Relaxed structures: In0.4375Al0.5625As/AlAs0.6875P0.3125 on GaAs(001)

Each layer is strained to the substrate's lattice, and an alloy is one quasirandom cell.

A superlattice of the two layers (Al38As42In10P6), relaxed in r2SCAN:
96
Lattice="7.9917 0 0 0 7.9917 0 0 0 34.7604" pbc="T T T"
Al 4.021 4.004 0.771
In 7.954 4.007 0.795
Al 4.014 7.982 0.828
In 7.968 7.979 0.824
As 2.105 4.084 2.251
As 2.093 7.904 2.31
As 5.893 0.006 2.393
As 5.872 3.99 2.352
In 2.048 2.019 3.82
Al 5.945 2.014 3.793
Al 2.044 5.972 3.775
Al 5.947 5.977 3.776
As 7.99 5.894 5.127
As 7.878 2.097 5.255
As 3.998 5.99 5.261
As 4.118 1.997 5.392
Al 4.025 4.03 6.731
Al 7.953 4.035 6.72
Al 4.029 7.954 6.73
In 7.951 7.954 6.73
As 2.002 4.001 8.075
As 2.106 0 8.176
As 5.979 4.112 8.194
As 5.874 7.883 8.295
In 2.069 2.03 9.77
In 5.936 2.027 9.767
In 2.063 5.967 9.775
Al 5.94 5.97 9.773
As 7.889 5.984 11.18
As 0.006 2.005 11.3
As 4.115 5.97 11.404
As 4.003 2.015 11.522
Al 4.029 4.027 12.898
In 7.955 4.035 12.877
In 7.953 7.95 12.853
Al 4.034 7.955 12.859
As 2.095 7.869 14.317
As 2.09 4.115 14.356
As 5.893 7.987 14.444
As 5.897 3.998 14.467
In 2.025 1.981 15.833
Al 5.965 1.991 15.861
Al 2.028 6.009 15.869
Al 5.965 5.999 15.868
As 7.897 1.98 17.337
As 4 6.008 17.329
As 7.989 6.013 17.261
As 4.091 1.984 17.402
Al 4.011 4.012 18.743
Al 7.977 4.012 18.695
Al 7.939 7.976 18.748
Al 4.046 7.975 18.791
As 1.984 -0.001 20.138
As 1.984 3.996 20.117
As 6.008 4.012 20.147
P 6.006 7.976 20.151
Al 1.99 2.007 21.549
Al 6.001 1.957 21.504
Al 1.987 5.984 21.548
Al 6.005 6.035 21.528
As 4.011 2.002 22.941
As 4.005 5.99 22.935
As 7.976 2.002 22.955
As 7.983 5.99 22.966
Al 3.997 7.985 24.343
Al 0 0.002 24.362
Al 4.043 4.004 24.372
Al 7.944 3.994 24.39
As 2.004 4.004 25.757
P 5.987 4.005 25.757
As 2.005 7.984 25.762
As 5.988 7.984 25.761
Al 5.957 2.042 27.111
Al 5.995 5.952 27.147
Al 2.038 1.996 27.156
Al 1.996 5.996 27.192
P 4.012 2 28.48
As 7.979 2 28.507
P 4.011 5.992 28.482
P 7.977 5.992 28.508
Al 4.044 -0.001 29.806
Al 3.998 3.996 29.793
Al 0 4.038 29.873
Al 7.943 7.951 29.883
As 2.033 4.002 31.247
As 5.961 3.996 31.239
As 2.029 7.985 31.216
P 5.961 7.99 31.219
Al 5.951 1.948 32.606
Al 2.04 1.986 32.646
Al 5.945 6.043 32.591
Al 2.051 6.005 32.654
As 7.981 1.984 33.945
As 7.97 6.007 33.919
As 4.008 1.977 34.129
As 4.026 6.014 34.119
